Relaxed structures: amorphous Al0.8B0.2O0.33N0.78 on GaN

The learned potential PET-MAD made the insulator by melting and quenching. DFT then relaxed each cell, the stacks only partly.

A periodic stack with two interfaces, and hydrogen caps where the channel is cut (Al60B15Ga120H18N183O27), relaxed in r2SCAN:
423
Lattice="9.5674 5.5237 0 -9.5674 5.5237 0 0 0 49.6389" pbc="T T T"
Ga -6.393 5.591 0.049
Ga 3.154 5.582 0.043
Ga -1.601 2.776 0.06
Ga 4.791 2.808 0.135
N -3.229 1.9 0.589
N -4.8 4.638 0.611
N -1.598 4.631 0.618
N 8.004 4.689 0.605
N -3.149 7.416 0.629
N 3.17 7.435 0.642
N 0.015 1.908 0.668
N 3.161 1.893 0.676
N -7.964 4.647 0.658
N 1.545 4.675 0.663
N 4.777 4.66 0.669
N -0.023 7.421 0.651
Ga 0.005 1.847 2.599
Ga 3.178 1.846 2.615
Ga -3.203 1.85 2.562
Ga -7.975 4.605 2.595
Ga -4.785 4.599 2.568
Ga -1.591 4.609 2.582
Ga 1.585 4.612 2.594
Ga 4.785 4.618 2.604
Ga 7.977 4.615 2.564
Ga -3.175 7.369 2.584
Ga -0.001 7.371 2.591
Ga 3.189 7.381 2.576
N 0 0 3.237
N -4.784 2.762 3.237
N -1.595 2.762 3.237
N 1.595 2.762 3.237
N 4.784 2.762 3.237
N -6.378 5.524 3.237
N -3.189 5.524 3.237
N 0 5.524 3.237
N 3.189 5.524 3.237
N 6.378 5.524 3.237
N -1.595 8.286 3.237
N 1.595 8.286 3.237
Ga 0 0 5.194
Ga -4.784 2.762 5.194
Ga -1.595 2.762 5.194
Ga 1.595 2.762 5.194
Ga 4.784 2.762 5.194
Ga -6.378 5.524 5.194
Ga -3.189 5.524 5.194
Ga 0 5.524 5.194
Ga 3.189 5.524 5.194
Ga 6.378 5.524 5.194
Ga -1.595 8.286 5.194
Ga 1.595 8.286 5.194
N -3.189 1.841 5.835
N 0 1.841 5.835
N 3.189 1.841 5.835
N -7.973 4.603 5.835
N -4.784 4.603 5.835
N -1.595 4.603 5.835
N 1.595 4.603 5.835
N 4.784 4.603 5.835
N 7.973 4.603 5.835
N -3.189 7.365 5.835
N 0 7.365 5.835
N 3.189 7.365 5.835
Ga -3.189 1.841 7.792
Ga 0 1.841 7.792
Ga 3.189 1.841 7.792
Ga -7.973 4.603 7.792
Ga -4.784 4.603 7.792
Ga -1.595 4.603 7.792
Ga 1.595 4.603 7.792
Ga 4.784 4.603 7.792
Ga 7.973 4.603 7.792
Ga -3.189 7.365 7.792
Ga 0 7.365 7.792
Ga 3.189 7.365 7.792
N 0 0 8.432
N -4.784 2.762 8.432
N -1.595 2.762 8.432
N 1.595 2.762 8.432
N 4.784 2.762 8.432
N -6.378 5.524 8.432
N -3.189 5.524 8.432
N 0 5.524 8.432
N 3.189 5.524 8.432
N 6.378 5.524 8.432
N -1.595 8.286 8.432
N 1.595 8.286 8.432
Ga 0 0 10.389
Ga -4.784 2.762 10.389
Ga -1.595 2.762 10.389
Ga 1.595 2.762 10.389
Ga 4.784 2.762 10.389
Ga -6.378 5.524 10.389
Ga -3.189 5.524 10.389
Ga 0 5.524 10.389
Ga 3.189 5.524 10.389
Ga 6.378 5.524 10.389
Ga -1.595 8.286 10.389
Ga 1.595 8.286 10.389
N -3.189 1.841 11.029
N 0 1.841 11.029
N 3.189 1.841 11.029
N -7.973 4.603 11.029
N -4.784 4.603 11.029
N -1.595 4.603 11.029
N 1.595 4.603 11.029
N 4.784 4.603 11.029
N 7.973 4.603 11.029
N -3.189 7.365 11.029
N 0 7.365 11.029
N 3.189 7.365 11.029
H -3.189 1.841 12.049
H 0 1.841 12.049
H 3.189 1.841 12.049
H -7.973 4.603 12.049
H -1.595 4.603 12.049
H 4.784 4.603 12.049
H -3.189 7.365 12.049
H 0 7.365 12.049
H 3.189 7.365 12.049
H -3.189 1.841 16.009
H 0 1.841 16.009
H 3.189 1.841 16.009
H -7.973 4.603 16.009
H -1.595 4.603 16.009
H 4.784 4.603 16.009
H -3.189 7.365 16.009
H 0 7.365 16.009
H 3.189 7.365 16.009
N -3.189 1.841 17.029
N 0 1.841 17.029
N 3.189 1.841 17.029
N -7.973 4.603 17.029
N -4.784 4.603 17.029
N -1.595 4.603 17.029
N 1.595 4.603 17.029
N 4.784 4.603 17.029
N 7.973 4.603 17.029
N -3.189 7.365 17.029
N 0 7.365 17.029
N 3.189 7.365 17.029
Ga 0 0 17.669
Ga -4.784 2.762 17.669
Ga -1.595 2.762 17.669
Ga 1.595 2.762 17.669
Ga 4.784 2.762 17.669
Ga -6.378 5.524 17.669
Ga -3.189 5.524 17.669
Ga 0 5.524 17.669
Ga 3.189 5.524 17.669
Ga 6.378 5.524 17.669
Ga -1.595 8.286 17.669
Ga 1.595 8.286 17.669
N 0 0 19.626
N -4.784 2.762 19.626
N -1.595 2.762 19.626
N 1.595 2.762 19.626
N 4.784 2.762 19.626
N -6.378 5.524 19.626
N -3.189 5.524 19.626
N 0 5.524 19.626
N 3.189 5.524 19.626
N 6.378 5.524 19.626
N -1.595 8.286 19.626
N 1.595 8.286 19.626
Ga -3.189 1.841 20.266
Ga 0 1.841 20.266
Ga 3.189 1.841 20.266
Ga -7.973 4.603 20.266
Ga -4.784 4.603 20.266
Ga -1.595 4.603 20.266
Ga 1.595 4.603 20.266
Ga 4.784 4.603 20.266
Ga 7.973 4.603 20.266
Ga -3.189 7.365 20.266
Ga 0 7.365 20.266
Ga 3.189 7.365 20.266
N -3.189 1.841 22.223
N 0 1.841 22.223
N 3.189 1.841 22.223
N -7.973 4.603 22.223
N -4.784 4.603 22.223
N -1.595 4.603 22.223
N 1.595 4.603 22.223
N 4.784 4.603 22.223
N 7.973 4.603 22.223
N -3.189 7.365 22.223
N 0 7.365 22.223
N 3.189 7.365 22.223
Ga 0 0 22.863
Ga -4.784 2.762 22.863
Ga -1.595 2.762 22.863
Ga 1.595 2.762 22.863
Ga 4.784 2.762 22.863
Ga -6.378 5.524 22.863
Ga -3.189 5.524 22.863
Ga 0 5.524 22.863
Ga 3.189 5.524 22.863
Ga 6.378 5.524 22.863
Ga -1.595 8.286 22.863
Ga 1.595 8.286 22.863
N 0 0 24.82
N -4.784 2.762 24.82
N -1.595 2.762 24.82
N 1.595 2.762 24.82
N 4.784 2.762 24.82
N -6.378 5.524 24.82
N -3.189 5.524 24.82
N 0 5.524 24.82
N 3.189 5.524 24.82
N 6.378 5.524 24.82
N -1.595 8.286 24.82
N 1.595 8.286 24.82
Ga -3.171 1.858 25.446
Ga 4.777 4.615 25.434
Ga -3.184 7.348 25.422
Ga 0.013 7.35 25.449
Ga -0.011 1.827 25.496
Ga -7.98 4.612 25.501
Ga -4.781 4.595 25.458
Ga -1.589 4.594 25.473
Ga 1.587 4.589 25.505
Ga 7.983 4.616 25.454
Ga -6.388 7.341 25.461
Ga 3.183 7.351 25.483
N 0.008 1.749 27.426
N -3.127 1.862 27.37
N -4.768 4.516 27.386
N -1.571 4.577 27.388
N 4.767 4.575 27.391
N -3.193 7.311 27.39
N 0.024 7.31 27.398
N -1.592 10.113 27.391
N 1.573 4.492 27.492
N -6.331 7.251 27.476
N 3.172 7.277 27.451
N 1.593 10.118 27.484
Ga -4.77 8.255 27.805
Ga -1.596 8.249 27.885
Ga 6.376 5.557 27.972
Ga 4.826 8.192 27.97
Ga 1.602 2.615 28.108
Ga -3.171 5.439 28.1
Ga -0.012 5.463 28.08
Ga 1.592 8.262 28.062
Ga -1.529 2.755 28.168
Ga -6.319 5.36 28.151
Ga 3.162 5.408 28.176
Ga -0.027 11 28.212
O -1.459 8.419 29.724
O 1.646 1.72 29.777
N 6.285 5.638 29.823
O 4.669 7.603 29.819
O 3.081 4.941 29.926
N -3.098 5.351 29.92
N -1.082 2.989 29.974
O -5.886 4.624 29.978
O -0.266 5.805 29.983
N 1.498 8.341 29.988
N 9.242 5.414 30.251
B 5.313 6.457 30.438
Al -0.104 7.486 30.438
Al 7.565 4.481 30.455
Al -1.594 4.633 30.592
Al 3.251 8.418 30.607
Al 0.018 1.753 30.653
Al -4.556 5.616 30.875
Al 0.853 9.777 31.108
Al -7.055 6.899 31.308
N -5.297 7.237 31.265
Al 3.268 5.015 31.63
N 4.81 6.208 31.778
O -7.455 5.19 31.963
O -0.107 8.409 32.032
N -2.737 9.266 31.993
N 1.194 2.223 32.297
N -1.789 4.718 32.469
Al -4.27 8.122 32.468
N 3.122 8.114 32.477
N -4.412 4.971 32.724
Al 5.828 5.042 32.662
N 1.68 5.131 32.652
B -3.088 4.244 32.834
Al -6.233 4.322 32.967
N 4.079 3.94 33.141
O -0.857 1.242 33.238
B 0.095 2.204 33.229
Al -0.124 4.942 33.25
Al -1.533 8.482 33.174
Al 4.744 7.275 33.412
Al 2.147 3.422 33.549
Al 1.998 6.795 33.458
N -3.361 2.993 33.706
N -3.154 7.477 33.927
O 0.143 3.339 34.105
O 0.156 6.58 34.124
N 6.063 5.865 34.247
Al -4.018 5.944 34.423
Al 7.909 5.851 34.538
O -6.74 4.392 34.596
N 3.379 6.533 34.717
B -3.078 3.613 34.839
Al 4.505 4.987 34.797
N -1.236 9.482 34.756
O 2.349 2.521 35.198
Al -2.79 8.518 35.447
N -3.028 4.692 35.645
B -6.679 5.307 35.566
N -5.432 6.058 35.83
O -0.515 0.735 35.883
Al -0.061 6.908 35.858
N 5.067 3.711 36.024
Al 0.118 9.907 36.126
O 1.191 8.097 36.235
Al 0.991 1.653 36.266
O -7.845 5.452 36.322
Al 2.972 7.428 36.316
Al 3.756 2.352 36.432
N -1.782 7.295 36.626
O -0.077 5.356 36.663
Al -4.606 4.683 36.924
N 4.15 8.603 37.037
Al -1.98 5.38 37.131
Al 4.834 4.466 37.736
N -0.96 9.465 37.684
N 1.318 2.58 37.756
N 3.723 6.236 37.771
B -1.612 8.139 37.787
Al 0.365 4.132 37.921
B 4.623 7.63 38.003
O -1.406 3.989 38.173
B 7.574 4.68 38.17
N 4.162 2.702 38.327
N -3.604 5.36 38.283
N 6.38 5.055 38.543
N -3.93 2.274 38.972
Al -4.051 7.002 39.05
O -2.274 7.786 38.961
Al -2.87 3.755 39.208
Al 2.41 2.888 39.25
Al 2.781 5.771 39.316
N 1.271 4.781 39.422
Al 5.938 6.244 39.913
N 4.161 5.76 40.502
Al -2.012 7.711 40.764
N -2.147 3.857 40.914
Al -0.179 4.631 40.863
N -3.812 6.855 40.904
N 2.837 2.651 41.026
N 7.208 6.209 41.237
N -0.997 6.276 41.358
Al -2.722 5.447 41.675
N -1.609 9.206 41.657
B 7.908 5.132 41.775
B 4.072 6.014 41.807
Al -5.388 7.265 41.816
N 0.689 3.593 42.049
Al -2.37 2.355 42.051
B 2.102 3.367 42.095
B -0.655 9.202 42.772
O -0.582 10.692 42.87
N 4.064 6.422 43.058
N -3.794 2.741 43.225
Al -0.852 6.524 43.234
B 4.369 7.931 43.273
N 2.828 3.696 43.398
O -2.63 6.028 43.374
N -5.621 6.495 43.454
N -0.03 8.189 43.534
N 3.269 8.764 43.47
N -1.465 2.294 43.688
Al 0.115 3.28 43.779
Al 2.727 2.122 44.338
B -2.784 2.703 44.26
N -0.129 5.118 44.339
Al 3.573 5.133 44.283
Al 1.684 8.35 44.318
Al -0.605 0.712 44.367
Al -6.105 4.829 44.367
Al -3.929 6.474 44.5
B 0.937 5.754 44.788
N 0.916 1.791 44.869
N 1.948 6.527 45.215
N 1.878 9.837 45.501
O -2.884 2.95 45.597
N -4.77 5.193 45.593
N 8.175 5.113 45.656
N 4.626 4.829 45.754
N -3.215 7.674 45.779
O 3.306 2.089 46.016
Al 6.463 4.152 46.131
Al -3.792 4.041 46.651
Al 0.175 9.69 46.736
Al 1.617 1.338 46.781
Al -4.793 6.69 46.914
Al -6.626 3.889 47.036
Al -1.977 6.847 47.028
Al 3.399 3.774 47.056
Al 4.711 6.317 47.069
Al 8.034 6.364 47.124
Al 1.589 6.574 47.164
Al -0.029 3.839 47.352
N 4.544 8.35 47.499
N -0.124 5.688 47.556
N 0.211 0.279 47.69
N 1.593 3.04 47.668
N -3.252 5.619 47.706
N 6.385 5.664 47.674
O -1.402 8.432 47.698
N 1.471 8.392 47.685
O -1.332 2.683 47.752
O -6.443 5.642 47.763
N 3.095 5.6 47.785
O 4.611 2.741 47.947
Ga -4.841 2.811 49.495
Ga 0.074 0.093 49.595
Ga 1.598 2.849 49.624
Ga -3.197 5.552 49.594
Ga -0.042 5.62 49.602
Ga 6.366 5.554 49.578
Ga 1.558 8.344 49.61
Ga -1.563 8.39 49.606

A periodic stack with two interfaces, and hydrogen caps where the channel is cut (Al60B15Ga120H18N183O27), relaxed in r2SCAN:
423
Lattice="9.5674 5.5237 0 -9.5674 5.5237 0 0 0 47.8056" pbc="T T T"
Ga -3.159 5.544 0.022
Ga 3.292 5.522 0.038
Ga -6.387 5.481 0.053
Ga 1.605 8.199 0.055
Ga -4.725 8.285 0.117
Ga -4.777 2.757 0.171
N 0.021 1.845 0.502
N 1.645 4.608 0.612
N -6.353 7.34 0.626
N -0.024 7.307 0.612
N 6.399 7.337 0.632
N -1.542 10.133 0.572
N -4.763 4.625 0.681
N -1.578 4.608 0.672
N 4.896 4.61 0.657
N 3.209 7.336 0.729
N -3.136 7.376 0.664
N 1.611 10.077 0.659
Ga 0.004 1.838 2.527
Ga 7.977 4.605 2.538
Ga 3.188 1.84 2.594
Ga -4.78 4.614 2.621
Ga -1.588 4.607 2.599
Ga 1.596 4.607 2.57
Ga 4.807 4.614 2.592
Ga 6.388 7.349 2.589
Ga -3.173 7.369 2.601
Ga -0.013 7.353 2.566
Ga 3.184 7.359 2.64
Ga 1.589 10.121 2.595
N 0 0 3.237
N -4.784 2.762 3.237
N -1.595 2.762 3.237
N 1.595 2.762 3.237
N 4.784 2.762 3.237
N -6.378 5.524 3.237
N -3.189 5.524 3.237
N 0 5.524 3.237
N 3.189 5.524 3.237
N 6.378 5.524 3.237
N -1.595 8.286 3.237
N 1.595 8.286 3.237
Ga 0 0 5.194
Ga -4.784 2.762 5.194
Ga -1.595 2.762 5.194
Ga 1.595 2.762 5.194
Ga 4.784 2.762 5.194
Ga -6.378 5.524 5.194
Ga -3.189 5.524 5.194
Ga 0 5.524 5.194
Ga 3.189 5.524 5.194
Ga 6.378 5.524 5.194
Ga -1.595 8.286 5.194
Ga 1.595 8.286 5.194
N -3.189 1.841 5.835
N 0 1.841 5.835
N 3.189 1.841 5.835
N -7.973 4.603 5.835
N -4.784 4.603 5.835
N -1.595 4.603 5.835
N 1.595 4.603 5.835
N 4.784 4.603 5.835
N 7.973 4.603 5.835
N -3.189 7.365 5.835
N 0 7.365 5.835
N 3.189 7.365 5.835
Ga -3.189 1.841 7.792
Ga 0 1.841 7.792
Ga 3.189 1.841 7.792
Ga -7.973 4.603 7.792
Ga -4.784 4.603 7.792
Ga -1.595 4.603 7.792
Ga 1.595 4.603 7.792
Ga 4.784 4.603 7.792
Ga 7.973 4.603 7.792
Ga -3.189 7.365 7.792
Ga 0 7.365 7.792
Ga 3.189 7.365 7.792
N 0 0 8.432
N -4.784 2.762 8.432
N -1.595 2.762 8.432
N 1.595 2.762 8.432
N 4.784 2.762 8.432
N -6.378 5.524 8.432
N -3.189 5.524 8.432
N 0 5.524 8.432
N 3.189 5.524 8.432
N 6.378 5.524 8.432
N -1.595 8.286 8.432
N 1.595 8.286 8.432
Ga 0 0 10.389
Ga -4.784 2.762 10.389
Ga -1.595 2.762 10.389
Ga 1.595 2.762 10.389
Ga 4.784 2.762 10.389
Ga -6.378 5.524 10.389
Ga -3.189 5.524 10.389
Ga 0 5.524 10.389
Ga 3.189 5.524 10.389
Ga 6.378 5.524 10.389
Ga -1.595 8.286 10.389
Ga 1.595 8.286 10.389
N -3.189 1.841 11.029
N 0 1.841 11.029
N 3.189 1.841 11.029
N -7.973 4.603 11.029
N -4.784 4.603 11.029
N -1.595 4.603 11.029
N 1.595 4.603 11.029
N 4.784 4.603 11.029
N 7.973 4.603 11.029
N -3.189 7.365 11.029
N 0 7.365 11.029
N 3.189 7.365 11.029
H -3.189 1.841 12.049
H 0 1.841 12.049
H 3.189 1.841 12.049
H -7.973 4.603 12.049
H -1.595 4.603 12.049
H 4.784 4.603 12.049
H -3.189 7.365 12.049
H 0 7.365 12.049
H 3.189 7.365 12.049
H -3.189 1.841 16.009
H 0 1.841 16.009
H 3.189 1.841 16.009
H -7.973 4.603 16.009
H -1.595 4.603 16.009
H 4.784 4.603 16.009
H -3.189 7.365 16.009
H 0 7.365 16.009
H 3.189 7.365 16.009
N -3.189 1.841 17.029
N 0 1.841 17.029
N 3.189 1.841 17.029
N -7.973 4.603 17.029
N -4.784 4.603 17.029
N -1.595 4.603 17.029
N 1.595 4.603 17.029
N 4.784 4.603 17.029
N 7.973 4.603 17.029
N -3.189 7.365 17.029
N 0 7.365 17.029
N 3.189 7.365 17.029
Ga 0 0 17.669
Ga -4.784 2.762 17.669
Ga -1.595 2.762 17.669
Ga 1.595 2.762 17.669
Ga 4.784 2.762 17.669
Ga -6.378 5.524 17.669
Ga -3.189 5.524 17.669
Ga 0 5.524 17.669
Ga 3.189 5.524 17.669
Ga 6.378 5.524 17.669
Ga -1.595 8.286 17.669
Ga 1.595 8.286 17.669
N 0 0 19.626
N -4.784 2.762 19.626
N -1.595 2.762 19.626
N 1.595 2.762 19.626
N 4.784 2.762 19.626
N -6.378 5.524 19.626
N -3.189 5.524 19.626
N 0 5.524 19.626
N 3.189 5.524 19.626
N 6.378 5.524 19.626
N -1.595 8.286 19.626
N 1.595 8.286 19.626
Ga -3.189 1.841 20.266
Ga 0 1.841 20.266
Ga 3.189 1.841 20.266
Ga -7.973 4.603 20.266
Ga -4.784 4.603 20.266
Ga -1.595 4.603 20.266
Ga 1.595 4.603 20.266
Ga 4.784 4.603 20.266
Ga 7.973 4.603 20.266
Ga -3.189 7.365 20.266
Ga 0 7.365 20.266
Ga 3.189 7.365 20.266
N -3.189 1.841 22.223
N 0 1.841 22.223
N 3.189 1.841 22.223
N -7.973 4.603 22.223
N -4.784 4.603 22.223
N -1.595 4.603 22.223
N 1.595 4.603 22.223
N 4.784 4.603 22.223
N 7.973 4.603 22.223
N -3.189 7.365 22.223
N 0 7.365 22.223
N 3.189 7.365 22.223
Ga 0 0 22.863
Ga -4.784 2.762 22.863
Ga -1.595 2.762 22.863
Ga 1.595 2.762 22.863
Ga 4.784 2.762 22.863
Ga -6.378 5.524 22.863
Ga -3.189 5.524 22.863
Ga 0 5.524 22.863
Ga 3.189 5.524 22.863
Ga 6.378 5.524 22.863
Ga -1.595 8.286 22.863
Ga 1.595 8.286 22.863
N 0 0 24.82
N -4.784 2.762 24.82
N -1.595 2.762 24.82
N 1.595 2.762 24.82
N 4.784 2.762 24.82
N -6.378 5.524 24.82
N -3.189 5.524 24.82
N 0 5.524 24.82
N 3.189 5.524 24.82
N 6.378 5.524 24.82
N -1.595 8.286 24.82
N 1.595 8.286 24.82
Ga -4.789 4.599 25.448
Ga 1.569 10.115 25.433
Ga -3.184 1.845 25.471
Ga -0.001 1.837 25.49
Ga 3.176 1.85 25.481
Ga -1.601 4.608 25.454
Ga 1.603 4.598 25.452
Ga 4.792 4.615 25.468
Ga 7.971 4.61 25.48
Ga -3.194 7.368 25.453
Ga -0.004 7.373 25.464
Ga 3.188 7.365 25.521
N 1.494 10.073 27.345
N -0.009 1.832 27.443
N -3.176 1.882 27.401
N -4.861 4.615 27.381
N 1.621 4.6 27.388
N 4.797 4.635 27.425
N 7.945 4.615 27.415
N -1.628 4.661 27.39
N -3.256 7.393 27.399
N -0.035 7.384 27.413
N 3.134 1.854 27.5
N 3.185 7.348 27.575
Ga -6.516 5.483 27.917
Ga 4.739 2.81 28.015
Ga 0.021 5.543 27.963
Ga -3.267 5.552 28.029
Ga -4.732 2.796 28.122
Ga -1.594 2.806 28.053
Ga 3.203 5.459 28.092
Ga 6.401 5.582 28.146
Ga -1.657 8.309 28.053
Ga 1.542 8.279 28.142
Ga -0.035 11.024 28.111
Ga 1.545 2.797 28.182
O -6.861 4.979 29.723
N -1.292 3.221 29.946
N 0.24 5.457 29.91
N -3.599 5.629 29.933
N -4.397 3.032 30.007
O 4.818 2.964 29.972
B -0.02 3.97 29.992
N 6.556 5.693 30.001
N -1.812 8.236 29.976
N 1.145 3.093 30.056
O 3.346 4.928 30.073
N 1.119 8.438 30.062
N 0.086 10.92 30.084
Al -5.232 4.696 30.43
B 1.298 10.026 30.425
Al -0.397 7.16 30.54
Al -3.4 7.375 30.549
Al -2.81 4.01 30.646
Al 7.862 4.569 30.701
Al 0.001 1.728 30.768
B 4.191 3.972 30.799
Al 5.615 6.948 30.89
Al 1.805 5.172 31.084
B 1.853 8.266 31.338
N 2.162 7.005 31.94
N 1.806 9.659 31.888
O -5.546 5.293 32.019
O -0.834 6.452 32.132
N 4.303 4.027 32.196
O -3.364 7.33 32.304
O -2.783 4.273 32.388
N -0.281 1.734 32.51
N 7.57 4.441 32.522
B -6.748 5.054 32.557
N 5.349 7.386 32.575
N 1.271 4.707 32.824
Al -2.366 5.927 32.938
Al 5.941 3.539 32.968
Al 3.678 7.153 33.132
Al 0.65 6.448 33.215
Al 8.344 5.99 33.395
Al 0.518 3.092 33.489
Al 2.972 4.204 33.601
Al -3.147 2.825 33.73
O 0.162 8.091 33.724
N -7.117 5.488 33.876
Al 1.167 9.61 33.937
N 2.272 2.573 34.142
Al -1.345 8.983 34.079
O 2.759 8.531 34.309
N 3.527 5.842 34.448
B -6.67 6.865 34.396
N -1.1 3.657 34.618
N -2.169 1.415 34.744
N -3.081 8.699 34.735
N -0.338 10.4 34.705
N -2.358 5.881 34.751
O -4.319 3.494 34.985
Al -5.769 4.558 35.009
B -1.215 2.372 35.277
B -1.93 4.638 35.345
N -5.467 6.521 35.275
Al -3.676 7.029 35.355
Al 2.66 7.212 35.507
B 4.259 5.733 35.724
O 1.07 6.671 35.747
Al 8.332 5.736 36.067
N -0.514 1.938 36.468
Al 6.161 3.771 36.548
N 4.538 4.579 36.464
N 4.066 7.038 36.648
N -2.504 4.262 36.7
O -6.256 4.464 36.756
Al -4.161 2.958 36.896
Al -6.21 6.383 37.011
N -3.474 7.427 37.221
N 7.532 4.741 37.404
Al 0.725 6.782 37.447
N 1.81 1.686 37.492
B 0.53 2.252 37.459
Al -2.376 5.864 37.602
Al -1.632 2.978 37.679
O -2.984 1.88 37.819
Al 3.723 5.583 37.867
N -0.702 5.996 38.148
N 0.456 8.565 38.061
O -4.467 3.803 38.596
Al -6.17 4.107 38.614
N 1.996 5.688 38.555
B -7.753 6.272 38.63
N -0.079 2.976 38.657
Al 6.622 5.85 38.664
B -3.745 7.33 38.653
N -6.324 5.922 38.897
Al -0.696 9.927 38.909
B 1.426 8.543 38.962
Al 0.383 4.784 39.1
O 5.005 5.273 39.053
N -8.886 5.694 39.225
O -4.657 8.105 39.346
N -3.041 6.255 39.356
N 2.534 8.366 39.683
Al -1.19 6.854 39.813
Al -0.391 1.46 40.003
Al -3.763 4.641 40.058
N 7.769 5.734 40.056
O -1.287 8.634 40.227
Al 4.506 4.124 40.359
Al 2.088 6.525 40.377
Al -5.602 6.826 40.369
O -2.485 3.696 40.681
N 0.125 5.803 40.67
O 3.504 5.46 41.015
N 3.418 2.758 41.416
Al 7.602 4.46 41.42
N -4.947 5.393 41.369
N -0.067 2.253 41.639
O 5.86 3.998 41.556
Al 1.736 2.634 42.249
Al -1.693 3.283 42.184
N 1.94 6.89 42.25
Al 0.215 5.755 42.521
Al 4.879 2.975 42.644
Al -6.341 4.901 42.749
Al 3.451 6.016 42.654
Al -3.577 5.532 42.816
Al -0.047 0.849 42.902
N 8.376 4.929 43.07
B 1.428 7.936 43.051
O 1.306 4.256 43.218
N -1.633 4.97 43.195
N -7.621 6.429 43.229
N -2.893 2.363 43.314
B -4.242 2.728 43.531
N -3.832 7.21 43.518
N 2.012 9.16 43.462
O 0.162 7.369 43.582
N -4.685 4.171 43.666
O 4.278 4.345 43.771
N 4.391 7.084 43.849
N -0.237 2.109 44.428
Al -2 1.828 44.809
Al 0.598 3.766 44.803
Al 5.203 5.678 44.787
Al -1.306 10.056 44.888
Al 1.318 1.253 44.994
Al -1.892 4.763 45.096
Al -3.302 7.428 45.22
Al 1.698 9.64 45.203
Al -0.041 7.18 45.317
Al 3.532 3.778 45.383
Al -4.827 4.576 45.435
Al 3.282 7.314 45.389
N 6.844 5.707 45.632
N -1.592 8.244 45.728
N 1.978 2.879 45.798
N -0.175 5.311 45.751
N 0.336 10.753 45.756
O -6.47 5.21 45.919
N -3.356 5.647 45.921
O 4.943 2.881 46.038
O -2.12 3.169 46.011
N 3.654 5.556 45.968
N 1.601 7.931 45.962
O 4.461 8.462 46.161
Ga 6.476 5.54 47.62
Ga 1.662 2.786 47.72
Ga 0.015 5.448 47.717
Ga -1.575 8.298 47.699
Ga 0.066 10.994 47.656
Ga -1.63 2.805 47.797
